Relaxed structures from a DFT study of a vacancy of C next to interstitial H in SiC (P63mc)

They can include metastable forms and reference structures, such as a clean host or a free molecule. Learned potentials proposed many of the starting structures, and made any amorphous part.

A periodic cell (C199HSi200, net moment 1 μB), relaxed in r2SCAN:
400
Lattice="15.3894 0 0 -7.6947 13.3276 0 0 0 20.1543" pbc="T T T"
Si 9.232 0.001 -0.001
Si 12.309 0.001 -0.001
Si -1.542 2.667 -0.001
Si 4.616 2.666 -0.001
Si 7.694 2.666 0
Si 10.771 2.667 0
Si -3.079 5.332 -0.001
Si -0.001 5.332 -0.001
Si 3.078 5.331 0
Si 6.156 5.331 0.001
Si 9.233 5.332 0
Si 1.539 7.997 0
Si 4.617 7.997 0
Si 7.694 7.997 -0.001
Si 3.076 10.663 -0.001
C 3.067 0.007 1.872
C 6.159 0.003 1.874
C 9.231 0 1.889
C 12.308 0.002 1.889
C 15.383 0.004 1.886
C 1.535 2.669 1.887
C 4.617 2.665 1.889
C 7.693 2.665 1.891
C 10.77 2.667 1.89
C 13.847 2.668 1.889
C -3.079 5.334 1.889
C -0.001 5.334 1.889
C 3.079 5.33 1.889
C 6.157 5.331 1.891
C 9.233 5.333 1.891
C -1.54 7.997 1.884
C 1.539 7.996 1.889
C 4.618 7.996 1.889
C 7.695 7.997 1.889
C 10.772 7.993 1.874
C -3.083 10.665 1.875
C -0.001 10.663 1.884
C 3.075 10.662 1.889
C 6.151 10.664 1.887
C 9.222 10.668 1.872
Si -0.004 1.78 2.518
Si 3.074 1.781 2.515
Si 6.155 1.773 2.521
Si 9.232 1.777 2.52
Si 12.309 1.779 2.52
Si -1.54 4.446 2.519
Si 1.538 4.445 2.519
Si 4.618 4.441 2.52
Si 7.696 4.442 2.523
Si 10.772 4.444 2.52
Si -3.078 7.112 2.516
Si 0 7.111 2.519
Si 3.08 7.107 2.519
Si 6.158 7.108 2.52
Si 9.236 7.111 2.521
Si -4.634 9.771 2.482
Si -1.541 9.775 2.505
Si 1.537 9.773 2.519
Si 4.614 9.773 2.519
Si 7.689 9.775 2.515
Si -6.162 12.443 2.51
Si -0.003 12.438 2.516
Si 3.075 12.439 2.519
Si 6.151 12.441 2.518
Si -3.084 12.455 2.482
C -0.005 1.782 4.414
C 3.071 1.784 4.41
C 6.155 1.764 4.421
C 9.232 1.774 4.416
C 12.308 1.779 4.415
C -1.54 4.448 4.415
C 1.538 4.447 4.414
C 4.621 4.438 4.417
C 7.699 4.44 4.42
C 10.775 4.446 4.416
C -3.074 7.117 4.414
C 0.001 7.113 4.415
C 3.084 7.105 4.414
C 6.162 7.107 4.417
C 9.244 7.116 4.421
C -4.651 9.77 4.359
C -1.547 9.778 4.407
C 1.535 9.77 4.415
C 4.613 9.772 4.414
C 7.685 9.776 4.41
C -6.165 12.444 4.408
C -0.006 12.432 4.414
C 3.073 12.437 4.415
C 6.149 12.441 4.414
C -3.091 12.471 4.359
Si -3.123 10.689 4.908
Si 3.066 0.009 5.027
Si 12.305 0.002 5.038
Si 15.38 0.005 5.037
Si 1.534 2.672 5.037
Si 4.617 2.659 5.039
Si 7.692 2.658 5.04
Si 10.77 2.667 5.038
Si 13.846 2.671 5.038
Si -3.077 5.34 5.038
Si 0.001 5.335 5.039
Si 3.082 5.328 5.038
Si 6.16 5.329 5.04
Si 9.239 5.338 5.04
Si -4.603 8.022 5.035
Si -1.536 8.003 5.043
Si 1.546 7.993 5.038
Si 4.622 7.995 5.038
Si 7.701 8 5.039
Si -0.004 10.657 5.043
Si 3.075 10.66 5.039
Si 6.148 10.664 5.037
Si 9.22 10.668 5.027
Si -1.554 13.303 5.035
Si 1.532 13.323 5.038
H -3.723 11.035 6.346
C 3.045 0.033 6.922
C 12.3 0.002 6.928
C 15.372 0.01 6.927
C 4.62 2.647 6.929
C 7.684 2.641 6.929
C 1.53 2.677 6.926
C 10.769 2.668 6.927
C 13.843 2.674 6.928
C -3.072 5.347 6.928
C 0.006 5.332 6.929
C 3.089 5.321 6.928
C 6.165 5.326 6.929
C 9.25 5.353 6.929
C -1.497 7.989 6.932
C 1.569 7.979 6.927
C 4.632 7.992 6.928
C 7.712 8.003 6.929
C -4.553 8.103 6.928
C 0.028 10.629 6.932
C 3.081 10.657 6.929
C 6.142 10.664 6.926
C 9.188 10.674 6.922
C -1.599 13.219 6.928
C 1.528 13.315 6.928
Si 7.667 0.838 7.56
Si 1.516 0.907 7.56
Si 4.603 0.862 7.561
Si 10.761 0.889 7.558
Si 13.836 0.897 7.558
Si 3.081 3.545 7.558
Si 6.154 3.544 7.558
Si -0.005 3.56 7.559
Si 9.234 3.554 7.559
Si 12.305 3.564 7.558
Si -1.528 6.223 7.563
Si 1.552 6.208 7.559
Si 4.626 6.214 7.558
Si 7.702 6.226 7.558
Si 10.803 6.269 7.56
Si 0.043 8.861 7.56
Si 3.094 8.879 7.559
Si 6.165 8.887 7.558
Si 9.25 8.911 7.561
Si -2.938 8.997 7.613
Si -1.565 11.374 7.613
Si 1.542 11.54 7.563
Si -4.708 11.603 7.57
Si 4.609 11.552 7.559
Si 7.667 11.561 7.56
C 1.532 0.893 9.455
C 4.614 0.879 9.456
C 7.687 0.878 9.452
C 10.767 0.889 9.454
C 13.844 0.892 9.454
C 3.079 3.549 9.454
C -0.002 3.556 9.455
C 6.155 3.55 9.453
C 9.232 3.555 9.452
C 12.308 3.559 9.454
C -1.533 6.221 9.458
C 1.545 6.215 9.455
C 4.621 6.217 9.454
C 7.698 6.222 9.453
C 10.778 6.231 9.452
C -3.059 8.883 9.495
C 0.013 8.877 9.459
C 3.085 8.882 9.455
C 6.16 8.886 9.454
C 9.24 8.892 9.456
C -1.528 11.535 9.494
C 1.541 11.545 9.458
C -4.629 11.557 9.468
C 4.615 11.552 9.455
C 7.688 11.555 9.455
Si 3.07 0.006 10.085
Si 12.307 0.001 10.077
Si 15.384 0.003 10.079
Si -1.542 2.669 10.077
Si 1.537 2.668 10.079
Si 4.617 2.66 10.076
Si 7.693 2.661 10.072
Si 10.77 2.667 10.076
Si -3.075 5.337 10.078
Si 0.004 5.331 10.08
Si 3.083 5.327 10.078
Si 6.159 5.329 10.076
Si 9.237 5.335 10.072
Si -4.61 8.003 10.082
Si -1.524 7.993 10.094
Si 1.549 7.991 10.082
Si 4.623 7.994 10.078
Si 7.7 7.999 10.076
Si -3.08 10.663 10.098
Si 0.01 10.651 10.094
Si 3.08 10.659 10.08
Si 6.153 10.663 10.079
Si 9.225 10.666 10.085
Si -1.541 13.318 10.082
Si 1.535 13.323 10.078
C 3.075 0.003 11.972
C 12.309 0.001 11.966
C 15.387 0.002 11.967
C -1.54 2.667 11.966
C 1.538 2.667 11.968
C 4.617 2.664 11.966
C 7.695 2.663 11.963
C 10.772 2.666 11.965
C -3.077 5.333 11.967
C 0.002 5.331 11.969
C 3.081 5.329 11.967
C 6.158 5.33 11.965
C 9.236 5.332 11.963
C -4.616 7.999 11.971
C -1.531 7.995 11.979
C 1.545 7.993 11.971
C 4.62 7.995 11.967
C 7.697 7.997 11.966
C -3.083 10.665 11.982
C 0.005 10.656 11.979
C 3.079 10.66 11.969
C 6.154 10.662 11.968
C 9.23 10.663 11.972
C -1.541 13.326 11.971
C 1.537 13.326 11.967
Si -0.001 1.779 12.597
Si 3.077 1.779 12.599
Si 6.156 1.776 12.597
Si 9.233 1.776 12.596
Si 12.31 1.778 12.596
Si -1.538 4.444 12.597
Si 1.541 4.443 12.598
Si 4.619 4.441 12.596
Si 7.697 4.441 12.593
Si 10.773 4.443 12.596
Si -3.076 7.11 12.6
Si 0.005 7.107 12.604
Si 3.082 7.106 12.599
Si 6.159 7.107 12.596
Si 9.235 7.109 12.597
Si -4.62 9.775 12.604
Si -1.539 9.774 12.604
Si 1.543 9.77 12.604
Si 4.617 9.772 12.598
Si 7.693 9.773 12.599
Si -6.159 12.441 12.599
Si -3.08 12.442 12.604
Si -0.001 12.437 12.6
Si 3.077 12.438 12.597
Si 6.154 12.44 12.597
C -0.001 1.779 14.492
C 3.077 1.779 14.494
C 6.156 1.778 14.493
C 9.233 1.777 14.492
C 12.311 1.778 14.492
C -1.539 4.444 14.493
C 1.54 4.443 14.493
C 4.618 4.442 14.492
C 7.696 4.442 14.49
C 10.773 4.443 14.492
C -3.078 7.109 14.494
C 0.003 7.108 14.497
C 3.08 7.107 14.494
C 6.157 7.107 14.492
C 9.233 7.108 14.493
C -4.619 9.774 14.497
C -1.54 9.774 14.497
C 1.541 9.772 14.497
C 4.617 9.773 14.493
C 7.693 9.773 14.494
C -6.158 12.44 14.494
C -3.079 12.441 14.497
C 0 12.439 14.494
C 3.077 12.438 14.493
C 6.154 12.439 14.492
Si -0.002 0.001 15.114
Si 3.076 0.002 15.116
Si 6.155 0.001 15.116
Si 9.233 0 15.115
Si 12.31 0 15.115
Si -1.54 2.667 15.115
Si 1.538 2.667 15.115
Si 4.617 2.666 15.115
Si 7.695 2.666 15.114
Si 10.772 2.666 15.115
Si -3.078 5.331 15.115
Si 0.001 5.331 15.117
Si 3.079 5.331 15.116
Si 6.157 5.331 15.114
Si 9.233 5.331 15.114
Si -4.618 7.996 15.116
Si -1.538 7.996 15.117
Si 1.541 7.995 15.119
Si 4.618 7.996 15.116
Si 7.694 7.996 15.115
Si -3.079 10.663 15.117
Si 0.001 10.662 15.117
Si 3.078 10.662 15.117
Si 6.154 10.662 15.115
Si 9.231 10.663 15.116
C 3.075 0.002 17.004
C 6.156 0.001 17.004
C 9.233 0 17.004
C 12.31 0.001 17.004
C 15.386 0.002 17.002
C -1.54 2.667 17.004
C 1.537 2.667 17.004
C 4.616 2.667 17.004
C 7.694 2.667 17.003
C 10.771 2.666 17.005
C -3.078 5.331 17.004
C 0 5.331 17.006
C 3.078 5.331 17.005
C 6.156 5.331 17.004
C 9.233 5.331 17.003
C -4.618 7.996 17.004
C -1.539 7.997 17.005
C 1.54 7.996 17.007
C 4.617 7.997 17.005
C 7.694 7.997 17.004
C -3.079 10.663 17.004
C 0 10.662 17.005
C 3.078 10.662 17.006
C 6.153 10.663 17.004
C 9.231 10.663 17.004
Si 1.535 0.891 17.632
Si 4.616 0.89 17.632
Si 7.695 0.89 17.633
Si 10.771 0.89 17.635
Si 13.848 0.89 17.634
Si -0.002 3.555 17.635
Si 3.077 3.554 17.635
Si 6.155 3.554 17.635
Si 9.233 3.555 17.635
Si 12.31 3.555 17.635
Si -1.54 6.22 17.635
Si 1.539 6.219 17.636
Si 4.617 6.22 17.635
Si 7.694 6.22 17.635
Si 10.772 6.219 17.633
Si -3.079 8.885 17.632
Si 0 8.885 17.635
Si 3.078 8.885 17.636
Si 6.155 8.886 17.635
Si 9.232 8.885 17.632
Si -4.619 11.552 17.631
Si -1.539 11.551 17.632
Si 1.539 11.551 17.635
Si 4.615 11.552 17.635
Si 7.691 11.553 17.632
C 1.533 0.892 19.525
C 4.615 0.89 19.527
C 7.696 0.891 19.527
C 10.771 0.89 19.531
C 13.847 0.891 19.53
C -0.003 3.556 19.53
C 3.077 3.554 19.531
C 6.155 3.555 19.531
C 9.232 3.555 19.532
C 12.309 3.555 19.531
C -1.54 6.22 19.53
C 1.539 6.22 19.532
C 4.617 6.22 19.531
C 7.694 6.22 19.531
C 10.771 6.218 19.527
C -3.079 8.885 19.525
C 0 8.885 19.53
C 3.078 8.885 19.532
C 6.155 8.886 19.531
C 9.232 8.886 19.527
C -4.62 11.553 19.524
C -1.539 11.552 19.525
C 1.538 11.552 19.53
C 4.614 11.552 19.53
C 7.689 11.554 19.525
Si 3.071 0.004 20.142
Si 6.158 0.002 20.144
Si -1.54 7.997 20.15
Si 10.771 7.994 20.144
Si -3.08 10.663 20.142
Si -0.001 10.663 20.15
Si 9.227 10.666 20.142
Si 15.385 0.003 20.15
Si 1.536 2.667 20.152
Si 6.153 10.664 20.152
